Relaxed structures: amorphous Si62Mg17Ba11Al10 oxynitride with 20% N

A learned potential made each cell by melting and quenching, and DFT then relaxed it at 0 K.

A cell of the glass, with its volume free (Al4Ba4Mg7N12O49Si25), relaxed in r2SCAN+rVV10:
101
Lattice="11.1574 0 0 0 11.1574 0 0 0 11.1574" pbc="T T T"
Al 3.545 2.403 0.217
N 2.387 5.838 0.225
O 5.323 2.09 0.507
N 7.768 5.594 0.578
Si 10.197 8.837 0.711
O 1.406 10.695 0.8
Mg 8.262 3.476 1.006
O 0.127 7.705 1.043
O 8.73 8.188 0.953
Mg 3.506 10.281 0.968
O 5.037 6.125 1.209
Al 1.728 7.092 1.361
O 10.933 1.484 1.608
O 2.941 8.371 1.622
Si 6.567 5.81 1.722
O 2.753 1.883 1.827
Si 5.878 1.596 1.897
O 10.096 3.87 1.921
O 10.285 10.012 1.896
Si 0.323 11.098 1.946
N 7.539 1.753 2.147
O 4.941 0.179 2.259
O 6.619 4.38 2.498
Si 10.691 2.67 2.781
Ba 9.839 6.241 2.85
O 1.29 6.327 2.916
O 7.174 6.793 2.942
O 5.393 8.561 2.955
O 5.163 2.42 3.18
Al 3.751 8.236 3.167
Si 2.116 1.687 3.294
N 1.078 0.189 3.421
O 0.975 2.884 3.56
Si 8.057 1.834 3.746
O 3.379 9.985 3.722
Si 4.335 0.276 3.814
Si 5.956 3.682 3.817
O 9.65 2.22 3.922
Si 6.456 7.891 3.922
O 1.187 8.668 3.981
Si 1.83 10.118 4.335
Si 1.604 7.032 4.36
O 7.423 9.099 4.431
O 8.018 0.419 4.533
N 3.206 1.321 4.529
N 3.318 7.016 4.502
O 7.224 3.01 4.618
O 5.006 4.714 4.571
O 5.466 11.033 4.849
O 5.861 7.094 5.206
Si 6.953 10.529 5.19
Si 4.525 6.114 5.394
N 0.519 6.547 5.522
Ba 9.933 9.653 5.574
O 1.848 10.278 5.922
Ba 1.33 4.025 6.405
Mg 2.902 0.7 6.486
N 7.179 10.452 6.785
N 4.226 5.511 6.937
Si 0.65 7.09 7.139
O 8.499 8.123 7.173
O 1.372 1.576 7.27
O 0.053 8.582 7.512
O 10.117 0.218 7.581
Mg 1.992 9.26 7.574
N 2.227 7.311 7.715
Si 7.342 9.087 7.753
O 10.959 5.902 7.918
O 3.902 11.002 7.895
Si 0.032 1.289 8.106
Mg 8.166 0.365 8.158
O 10.45 2.767 8.2
Si 3.334 6.192 8.209
O 5.915 8.335 8.15
O 7.777 2.253 8.417
Ba 6.059 4.337 8.606
O 8.846 4.63 8.843
O 2.403 4.884 8.827
Mg 9.672 8.688 8.79
Si 9.036 3.019 9.027
O 8.024 9.785 9.089
Si 10.078 5.665 9.267
O 2.124 9.95 9.388
Si 3.64 10.668 9.419
N 4.418 6.608 9.619
O 0.34 0.982 9.709
Si 5.385 8.055 9.653
N 9.374 7.012 9.882
O 0.038 4.809 10.213
O 4.552 9.448 10.16
Si 1.702 4.706 10.32
Al 0.809 10.579 10.307
O 10.554 9.565 10.451
O 3.513 0.64 10.58
O 9.237 2.716 10.599
O 6.657 7.768 10.613
O 4.294 4.099 10.727
O 1.88 3.139 10.801
Mg 11.147 2.541 10.983
Si 8.121 7.086 10.98
Si 4.067 5.674 11.09

A cell of the glass, with its volume free (Al4Ba5Mg6N12O47Si24), relaxed in r2SCAN+rVV10:
98
Lattice="10.9935 0 0 0 10.9935 0 0 0 10.9935" pbc="T T T"
Si 5.704 2.337 0.077
Al 8.501 3.598 0.344
N 2.288 8.328 0.272
O 9.985 2.546 0.388
N 9.879 8.617 0.389
O 6.209 0.803 0.513
O 7.589 6.989 0.525
Mg 4.02 4.749 1.037
O 9.824 0.155 1.224
O 5.018 3.032 1.345
Ba 5.305 8.526 1.444
Mg 3.067 2.246 1.581
Si 10.076 9.622 1.776
O 1.217 1.92 1.869
O 0.294 4.518 1.874
Si 1.861 8.453 1.907
Si 10.948 2.855 1.972
O 8.247 4.101 1.983
O 0.731 9.625 1.972
O 3.989 0.531 2.191
O 1.245 7.002 2.39
O 7.014 10.229 2.479
N 2.935 4.762 2.716
Ba 9.364 6.414 2.694
Si 1.416 5.371 2.773
Mg 6.017 0.856 2.868
O 3.033 9.084 2.9
N 9.943 2.469 3.23
N 7.107 7.67 3.284
N 9.452 9.251 3.283
Si 8.458 3.202 3.419
Si 7.771 9.229 3.477
Si 3.507 10.627 3.469
N 7.096 2.332 3.921
N 5.615 5.326 4.155
Al 3.879 4.777 4.254
O 0.704 5.431 4.293
O 2.443 0.443 4.378
Ba 10.989 0.441 4.428
N 4.901 10.597 4.446
Si 6.369 6.769 4.479
O 8.717 4.47 4.585
Al 6.033 3.593 4.723
O 4.318 3.124 4.819
O 7.371 9.653 5.094
O 5.32 7.885 5.219
Si 5.714 9.502 5.382
Mg 3.84 1.365 5.468
O 3.012 5.738 5.533
O 7.537 6.474 5.696
Si 1.418 5.493 5.753
Si 8.062 4.942 6.027
O 6.889 3.868 6.317
O 2.846 8.825 6.413
O 1.186 4.088 6.518
Mg 3.935 7.234 6.548
O 0.801 6.755 6.605
Ba 7.596 1.396 6.811
Ba 9.019 8.302 6.912
O 5.708 9.7 7.004
O 4.836 1.147 7.09
O 1.391 0.027 7.215
O 9.734 10.755 7.224
O 9.061 5.106 7.285
O 10.888 2.036 7.467
Si 2.308 9.726 7.577
Si 0.942 3.228 7.883
Si 10.975 0.467 8.007
O 5.066 6.864 8.002
Si 4.966 10.815 7.957
Si 1.035 7.182 8.197
O 2.333 2.602 8.437
O 1.104 8.856 8.406
O 3.562 10.215 8.557
O 4.203 4.389 8.742
Al 9.968 5.232 8.769
O 10.582 6.86 8.83
N 2.377 6.581 8.889
O 6.209 0.048 9.011
O 0.214 4.106 8.994
Si 4.889 5.804 9.153
O 8.169 7.501 9.307
Si 3.428 3.187 9.503
O 6.439 5.341 9.536
N 0.092 0.306 9.706
O 4.617 2.089 9.87
O 8.488 0.776 10.04
Si 7.643 6.138 10.102
O 8.887 5.044 10.239
Si 2.906 7.093 10.342
Si 7.081 0.054 10.363
Mg 0.649 9.378 10.366
O 7.083 3.004 10.585
N 4.351 6.359 10.748
Si 9.969 0.92 10.792
Si 8.39 8.305 10.78
O 7.278 9.489 10.76
O 2.825 3.577 10.937

A cell of the glass, with its volume free (Al4Ba4Mg7N12O49Si25), relaxed in r2SCAN+rVV10:
101
Lattice="10.9307 0 0 0 10.9307 0 0 0 10.9307" pbc="T T T"
O 2.8 8.583 0.113
O 5.689 2.577 0.536
Al 7.2 1.568 0.675
Mg 0.405 5.468 0.754
O 10.739 7.303 0.754
O 0.262 9.875 0.822
O 7.612 8.35 0.88
Si 4.23 8.694 0.86
O 8.31 2.993 1.007
O 4.582 7.214 1.394
Si 4.492 3.536 1.492
Mg 6.319 6.182 1.598
Si 0.157 8.467 1.791
O 3.963 9.799 2.018
O 6.959 0.846 2.191
O 10.513 4.152 2.178
O 5.4 4.615 2.276
N 3.353 2.819 2.421
Ba 1.63 0.568 2.473
O 1.627 5.54 2.496
Si 8.216 8.194 2.459
Al 9.148 3.101 2.557
O 9.718 8.777 2.643
O 1.484 8.404 2.674
O 9.92 1.541 2.803
N 7.959 6.583 2.835
Mg 2.92 6.978 2.765
O 7.288 9.272 3.29
Si 0.547 4.713 3.368
Si 7.006 10.907 3.509
Al 4.344 9.558 3.674
N 8.025 3.9 3.815
O 4.482 7.77 3.936
Si 2.973 3.184 4.012
Si 8.589 5.526 4.011
O 1.271 3.391 4.162
Si 9.772 0.934 4.333
Mg 5.7 4.317 4.286
N 5.488 10.792 4.271
N 10.372 5.563 4.4
N 8.112 0.589 4.63
O 0.072 10.888 4.599
O 3.334 1.701 4.754
N 3.592 4.535 4.834
O 5.931 2.397 4.917
Si 4.868 1.174 5.15
Al 7.807 2.46 5.074
O 3.223 9.483 5.1
O 9.75 2.264 5.307
O 8.016 6.005 5.515
Si 3.876 7.998 5.455
O 2.57 6.992 5.581
Si 2.775 5.409 6.012
Si 10.647 5.876 6.085
Mg 0.2 3.184 6.229
O 6.044 4.791 6.331
Ba 7.133 9.301 6.277
O 1.188 5.005 6.362
Ba 1.047 9.595 6.462
O 4.804 0.547 6.685
O 7.826 3.215 6.694
Si 7.869 4.858 6.717
O 10.618 7.331 6.729
N 4.989 7.848 6.668
O 9.692 4.807 6.926
O 4.006 2.872 7.075
Si 4.897 4.183 7.321
N 3.674 5.435 7.539
O 2.348 0.946 7.714
O 8.168 0.33 7.78
Si 3.949 1.379 7.815
O 10.879 1.918 7.769
Mg 8.922 2.137 7.873
Si 4.403 7.01 7.959
O 7.646 5.627 8.18
O 3.15 7.846 8.575
Si 1.256 1.735 8.71
N 5.592 3.974 8.882
O 1.748 3.132 9.236
O 5.463 6.651 9.194
O 7.55 9.009 9.213
Si 8.299 10.547 9.178
Si 6.462 5.359 9.275
Ba 9.669 7.074 9.259
N 4.468 1.402 9.368
Mg 2.69 4.717 9.413
O 0.956 8.818 9.372
O 9.856 10.108 9.377
O 8.211 2.889 9.494
Si 2.148 7.771 9.832
O 1.015 0.629 9.933
Si 4.907 2.829 9.986
O 1.692 6.243 10.097
Si 0.327 10.127 10.167
O 9.873 4.816 10.526
N 7.553 0.081 10.617
Si 8.543 3.966 10.605
O 7.245 5.182 10.714
Si 6.941 9.414 10.748
O 5.353 9.259 10.773
O 3.911 3.944 10.878

A cell of the glass, with its volume free (Al4Ba4Mg7N12O47Si24), relaxed in r2SCAN+rVV10:
98
Lattice="11.0058 0 0 0 11.0058 0 0 0 11.0058" pbc="T T T"
O 4.519 1.991 0.002
Ba 1.252 7.498 0.055
O 10.531 5.296 0.216
Si 3.709 3.332 0.413
Mg 6.135 6.749 0.546
O 5.293 8.41 0.483
O 7.001 1.323 0.602
Al 9.873 9.923 0.558
N 8.124 6.642 0.877
Al 8.658 1.451 0.958
O 3.264 10.156 1.017
O 4.746 4.356 1.147
O 0.593 9.797 1.105
Si 1.809 10.862 1.16
O 3.013 6.327 1.336
Si 9.531 5.778 1.377
O 2.589 3.073 1.596
N 8.683 9.498 1.971
Si 4.082 5.515 2.127
Si 8.475 7.827 2.12
O 9.043 4.469 2.273
N 10.035 7.08 2.383
O 1.831 0.72 2.542
O 5.526 6.291 2.47
N 9.139 1.054 2.673
Si 1.749 2.325 2.736
O 0.179 2.811 2.707
Si 8.363 10.623 3.257
O 6.728 10.903 3.287
O 7.495 7.565 3.491
O 3.688 4.856 3.568
Si 10.057 2.047 3.664
O 5.184 2.108 3.659
Si 6.417 6.411 3.832
O 1.256 6.587 3.755
Si 8.858 4.506 3.889
Si 10.696 6.904 3.919
O 7.291 5.032 4.228
Si 5.844 0.772 4.314
N 2.292 2.823 4.297
Al 4.119 3.296 4.288
Mg 1.861 4.948 4.467
N 9 3.015 4.609
O 9.947 5.521 4.557
O 11.002 1.367 4.874
N 8.798 10.407 4.93
O 2.698 9.159 4.999
O 4.737 10.825 5.002
O 5.362 6.556 5.07
N 10.56 8.083 5.083
Mg 1.568 7.772 5.442
Si 1.436 1.911 5.511
Mg 6.972 3.259 5.503
O 6.759 1.309 5.559
O 5.095 3.958 5.682
Si 9.605 9.214 5.746
Si 3.362 10.344 5.776
O 2.388 0.671 5.898
Mg 8.721 1.288 6.031
O 1.479 5.816 6.197
Si 5.104 5.484 6.307
O 1.237 2.837 6.78
O 7.926 3.065 7.185
O 3.784 5.534 7.23
O 6.389 5.797 7.246
Ba 10.323 4.481 7.319
N 9.439 9.226 7.412
N 3.821 10.116 7.392
Ba 6.463 10.253 7.358
Si 2.27 6.074 7.578
O 2.396 7.736 7.611
O 8.663 0.896 8.151
O 4.947 7.777 8.225
Si 3.589 8.71 8.206
Ba 2.825 1.611 8.495
Si 6.259 6.861 8.506
O 7.386 8.039 8.492
Si 7.869 2.334 8.629
O 9.366 6.482 8.726
Si 9.067 8.077 8.708
O 0.362 0.305 8.756
Al 9.781 10.543 8.775
O 1.446 5.629 8.856
O 6.361 1.702 9.051
O 0.267 2.784 9.616
O 8.378 3.354 9.762
O 6.378 5.95 9.804
O 3.274 8.963 9.8
Mg 8.317 5.348 10.017
N 9.618 9.067 9.965
Si 0.182 1.27 10.086
O 2.926 3.805 10.14
O 5.24 10.708 10.225
Mg 1.062 4.346 10.293
Si 5.837 1.192 10.542
N 9.805 0.674 10.851
O 1.589 0.936 10.946
Si 4.337 9.52 10.966

A cell of the glass, with its volume free (Al4Ba5Mg7N12O48Si24), relaxed in r2SCAN+rVV10:
100
Lattice="11.0457 0 0 0 11.0457 0 0 0 11.0457" pbc="T T T"
Si 8.128 10.345 0.013
O 10.526 7.35 0.105
N 2.545 0.566 0.241
Mg 7.325 4.393 0.176
Ba 0.046 4.932 0.21
Si 4.174 0.762 0.475
O 6.727 6.282 0.626
O 4.734 8.038 0.841
O 8.295 8.796 0.766
N 4.196 4.823 0.917
O 8.048 0.589 0.967
Mg 9.572 1.99 1.217
O 5.058 10.632 1.228
Al 5.155 6.348 1.37
O 4.601 1.994 1.522
O 8.703 3.713 1.641
Si 4.646 3.575 1.954
Si 4.697 9.195 2.016
O 2.011 6.022 2.067
Mg 6.534 0.91 2.276
O 6.153 3.74 2.362
Ba 0.973 10.563 2.377
O 6.069 8.814 2.839
O 3.428 9.498 2.943
O 10.125 1.288 3.012
O 0.358 8.129 3.006
Al 7.729 3.841 3.116
O 4.632 6.297 3.065
Ba 8.624 7.361 3.059
Si 3.196 5.628 3.192
Si 1.009 6.73 3.2
O 3.535 3.89 3.286
O 10.791 5.628 3.4
O 2.674 1.295 3.675
O 1.126 3.473 3.811
N 7.631 2.084 3.933
N 5.781 0.072 4.047
O 7.69 5.248 4.105
Si 9.306 1.846 4.276
Si 2.497 2.748 4.297
Si 6.442 9.549 4.299
Si 10.995 4.377 4.44
N 2.217 6.281 4.437
Mg 3.781 10.87 4.396
O 9.744 3.418 4.618
N 8.045 9.418 4.587
Si 6.486 1.3 4.973
O 5.315 2.402 5.377
O 5.469 8.685 5.373
O 10.712 9.684 5.555
O 9.463 1.034 5.685
Al 9.058 10.309 5.709
N 2.78 2.969 5.934
O 0.398 5.062 5.879
Si 1.599 6.214 5.998
Ba 6.498 4.796 6.166
O 3.751 0.389 6.303
O 7.08 0.752 6.385
Si 4.064 1.966 6.429
O 1.216 7.724 6.417
Si 0.007 8.729 6.769
Si 5.622 8.154 6.892
O 7.132 7.51 7.111
O 4.67 6.83 7.154
O 9.812 7.775 7.155
O 2.417 5.595 7.267
Al 8.385 1.535 7.423
O 8.342 3.27 7.353
Mg 1.533 3.671 7.391
O 8.7 10.198 7.564
O 8.712 5.623 7.719
O 4.669 2.359 7.901
Si 8.52 7.194 7.882
O 5.355 9.29 7.962
O 0.238 9.693 8.103
Si 3.447 6.511 8.25
Mg 6.753 10.544 8.274
Si 9.199 4.202 8.402
N 9.877 1.159 8.52
N 10.859 3.79 8.468
Ba 2.955 10.254 8.603
Si 9.944 10.552 8.637
O 7.062 1.387 8.78
O 1.525 1.752 8.853
O 2.803 7.781 8.875
Si 5.678 2.117 9.208
Si 10.951 2.246 9.187
O 3.94 5.375 9.279
O 8.403 7.649 9.458
O 8.748 4.266 9.941
O 4.878 0.925 10.054
N 5.711 3.505 10.121
O 6.865 9.947 10.152
N 9.636 9.991 10.216
O 2.817 3.249 10.437
Si 4.193 4.207 10.379
Si 1.841 1.898 10.544
Si 9.432 8.313 10.628
Mg 6.57 8.065 10.809
N 0.179 2.186 10.922

A cell of the glass, with its volume free (Al4Ba4Mg6N12O48Si25), relaxed in r2SCAN+rVV10:
99
Lattice="10.8465 0 0 0 10.8465 0 0 0 10.8465" pbc="T T T"
Si 4.295 1.527 0.049
Si 7.745 3.934 0.394
O 8.832 5.11 0.416
O 1.322 9.596 0.354
N 3.542 0.085 0.525
N 10.285 0.613 0.461
O 8.366 2.471 0.608
Si 2.127 5.857 0.721
N 0.363 6.038 0.993
O 5.084 8.683 1.031
Ba 7.818 9.182 0.978
O 10.75 3.243 1.191
Si 9.761 1.969 1.257
O 4.538 2.45 1.346
Si 5.012 3.995 1.441
Si 0.322 10.367 1.395
O 2.136 4.406 1.511
O 6.661 4.106 1.582
O 2.992 6.906 1.592
Si 4.217 9.879 1.71
O 10.272 9.142 1.92
Si 0.568 4.438 2.063
Al 10.692 7.469 2.16
O 9.037 7.052 2.531
O 3.021 9.28 2.607
O 5.261 10.704 2.61
O 4.467 4.675 2.749
O 0.777 0.271 2.849
O 9.458 1.674 2.88
Si 2.825 7.718 3.059
O 1.197 7.555 3.301
N 0.326 4.448 3.667
Mg 5.293 5.968 3.807
Si 10.474 0.835 3.875
O 7.187 5.779 3.956
Si 8.391 6.819 3.982
Si 5.441 0.549 4.068
O 5.28 2.116 4.107
O 7.074 0.205 4.249
Ba 7.603 3.229 4.189
N 3.829 7.384 4.352
O 9.614 10.399 4.463
Ba 3.037 3.448 4.706
N 7.87 8.284 4.694
Si 8.085 9.975 4.916
O 9.607 6.285 4.954
O 0.172 1.685 5.136
Si 10.694 5.012 5.182
O 4.48 10.689 5.173
Ba 0.508 8.395 5.585
N 4.806 5.398 5.756
Si 4.39 7.031 5.926
O 0.998 5.752 6.073
N 9.817 3.946 6.219
Si 7.403 8.146 6.429
Si 10.184 2.309 6.532
O 6.29 3.288 6.489
O 5.806 7.806 6.453
N 7.739 9.823 6.585
Si 3.91 0.123 6.7
N 8.782 1.394 6.685
O 2.972 1.468 6.734
Si 5.668 4.664 6.943
O 2.848 9.685 6.941
Mg 6.742 1.637 7.156
O 3.387 7.187 7.23
O 8.563 7.385 7.308
Mg 8.842 5.37 7.515
Si 8.634 10.831 7.591
N 5.198 0.358 7.734
O 0.319 1.916 7.829
O 6.826 5.449 7.857
Mg 1.28 5.588 8.035
Si 2.663 8.431 8.011
O 1.1 7.928 8.105
Al 2.132 2.01 8.205
O 2.172 3.806 8.198
O 9.865 10.051 8.306
O 4.748 4.577 8.393
Mg 9.979 8.092 8.646
O 7.621 0.529 8.796
O 10.279 5.671 9.02
Si 6.065 0.024 9.097
O 1.882 0.38 9.198
Mg 10.788 0.59 9.323
Si 5.934 5.236 9.4
Al 3.353 4.159 9.482
N 3.339 8.828 9.506
O 6.24 9.357 9.611
O 3.413 2.369 9.787
O 6.997 4.058 9.832
O 5.798 6.731 9.927
O 2.423 5.662 9.992
Al 4.983 8.248 10.159
Si 2.535 10.147 10.244
O 5.747 1.075 10.324
O 9.446 7.619 10.469
Si 9.934 6.083 10.575
O 4.684 4.599 10.779
